Relaxed surfaces of SrCuBi (P63/mmc)

Miller indices refer to the conventional cell with roughly a = 4.6 Å, c = 8.9 Å. A slab's termination, or an adsorbate's site, needn't be the most stable one. Unless it was free, the lattice is the bulk crystal's, which may come from another functional.

A (10-12) slab (10 Bi, 10 Cu and 10 Sr atoms), relaxed in r2SCAN:
30
Lattice="4.6298 0 0 0 12.0161 0 0 0 28.3395" pbc="T T F"
Bi 2.315 4.024 7.618
Sr 0 6.449 8.138
Cu 0 10.08 8.121
Sr 2.315 0.725 8.351
Bi 2.315 9.164 8.504
Cu 0 3.204 8.689
Cu 2.315 7.492 10.642
Bi 0 1.372 10.716
Sr 2.315 3.997 11.073
Sr 0 9.98 11.262
Bi 0 6.586 11.635
Cu 2.315 0.497 11.739
Cu 0 4.767 13.592
Bi 2.315 10.764 13.761
Sr 0 1.313 14.17
Sr 2.315 7.321 14.17
Bi 2.315 3.878 14.579
Cu 0 9.876 14.748
Cu 2.315 2.129 16.601
Bi 0 8.056 16.705
Sr 0 4.662 17.077
Sr 2.315 10.645 17.266
Bi 0 1.254 17.624
Cu 2.315 7.15 17.697
Cu 0 11.438 19.65
Bi 2.315 5.478 19.836
Sr 2.315 1.902 19.989
Cu 0 4.562 20.219
Sr 0 8.194 20.201
Bi 2.315 10.618 20.721

A (11-24) slab (14 Bi, 14 Cu and 14 Sr atoms), relaxed in r2SCAN:
42
Lattice="8.019 0 0 0 12.8772 0 0 0 25.0523" pbc="T T F"
Bi 6.623 3.021 7.485
Bi 1.396 9.46 7.485
Sr 7.911 6.216 7.822
Sr 0.108 12.654 7.822
Cu 1.073 2.798 8.087
Cu 6.946 9.237 8.087
Bi 2.829 1.285 9.241
Cu 5.511 1.366 9.247
Bi 5.19 7.723 9.241
Cu 2.508 7.805 9.247
Sr 4.06 4.474 9.327
Sr 3.959 10.912 9.327
Sr 7.986 2.875 10.932
Bi 1.327 6.068 10.892
Cu 6.643 6.151 10.904
Sr 0.033 9.313 10.932
Bi 6.692 12.507 10.892
Cu 1.376 12.59 10.904
Sr 4.01 1.225 12.526
Cu 2.666 4.445 12.526
Bi 5.329 4.445 12.526
Sr 4.01 7.664 12.526
Bi 2.69 10.883 12.526
Cu 5.353 10.883 12.526
Cu 6.643 2.738 14.148
Sr 7.986 6.015 14.12
Cu 1.376 9.177 14.148
Sr 0.033 12.453 14.12
Bi 1.327 2.821 14.161
Bi 6.692 9.26 14.161
Sr 4.06 4.415 15.725
Sr 3.959 10.854 15.725
Cu 2.508 1.084 15.806
Bi 5.19 1.166 15.811
Cu 5.511 7.523 15.806
Bi 2.829 7.605 15.811
Cu 1.073 6.091 16.965
Cu 6.946 12.53 16.965
Sr 7.911 2.674 17.23
Sr 0.108 9.112 17.23
Bi 6.623 5.868 17.567
Bi 1.396 12.307 17.567

A (10-13) slab (20 Bi, 20 Cu and 20 Sr atoms), relaxed in r2SCAN:
60
Lattice="9.2596 0 0 2.3149 14.9923 0 0 0 27.3664" pbc="T T F"
Sr 9.259 0.687 7.923
Bi 2.473 2.661 8.638
Bi 6.783 2.656 8.648
Cu 9.26 3.61 8.741
Sr 2.21 6.113 9.029
Sr 7.056 6.084 9.044
Bi 6.95 9.387 8.999
Bi 2.315 9.442 9.063
Cu 4.623 4.123 9.243
Cu 4.633 8.349 9.881
Cu 9.261 8.379 9.936
Sr 4.678 11.675 10.001
Sr 9.214 11.687 10.002
Cu 2.323 0.418 10.225
Cu 6.936 0.409 10.227
Bi 2.318 14.167 10.869
Bi 6.942 14.204 10.927
Bi 4.63 5.995 11.375
Sr 9.256 2.627 11.518
Sr 4.634 2.481 11.584
Bi 9.27 6.115 11.578
Cu 2.328 5.036 12.37
Cu 6.941 5.04 12.375
Sr 2.327 8.576 12.406
Sr 6.935 8.573 12.368
Cu 2.315 12.015 12.469
Cu 6.945 12.097 12.545
Bi 4.637 10.998 13.361
Bi 9.252 10.999 13.36
Sr 4.63 14.446 13.683
Sr 9.26 14.446 13.683
Bi 2.307 2.902 14.005
Bi 6.952 2.901 14.007
Cu 9.259 1.803 14.822
Cu 4.63 1.885 14.897
Sr 4.617 5.324 14.96
Sr 9.27 5.327 14.999
Cu 4.617 8.864 14.996
Cu 9.264 8.86 14.991
Bi 6.935 7.785 15.789
Sr 6.948 11.274 15.849
Sr 2.311 11.42 15.782
Bi 2.315 7.905 15.992
Bi 2.317 14.688 16.44
Bi 6.942 14.726 16.498
Cu 4.621 13.482 17.141
Cu 9.268 13.491 17.14
Sr 2.267 2.225 17.366
Sr 6.99 2.213 17.365
Cu 6.943 5.521 17.431
Cu 2.312 5.551 17.485
Cu 2.321 9.777 18.123
Bi 4.63 4.458 18.304
Sr 4.735 7.787 18.337
Sr 9.148 7.817 18.323
Bi 9.254 4.513 18.367
Cu 6.944 10.29 18.626
Bi 4.471 11.239 18.728
Bi 9.421 11.245 18.718
Sr 6.946 13.213 19.444

A (0001) slab (8 Bi, 8 Cu and 8 Sr atoms), relaxed in r2SCAN:
24
Lattice="4.6298 0 0 0 8.019 0 0 0 33.2979" pbc="T T F"
Sr 0 7.926 8.144
Bi 2.315 1.404 9.818
Bi 0 5.297 9.93
Cu 0 2.678 9.964
Cu 2.315 6.679 10.039
Sr 2.315 4.028 12.136
Sr 0 8 12.185
Cu 2.315 1.336 14.403
Bi 0 2.67 14.394
Cu 0 5.344 14.408
Bi 2.315 6.684 14.429
Sr 2.315 4.003 16.639
Sr 0 0.006 16.659
Bi 2.315 1.34 18.904
Cu 0 2.674 18.895
Bi 0 5.344 18.869
Cu 2.315 6.684 18.89
Sr 2.315 4.028 21.113
Sr 0 8.001 21.162
Cu 2.315 1.332 23.334
Cu 0 5.35 23.259
Bi 2.315 6.732 23.368
Bi 0 2.605 23.48
Sr 2.315 4.102 25.154
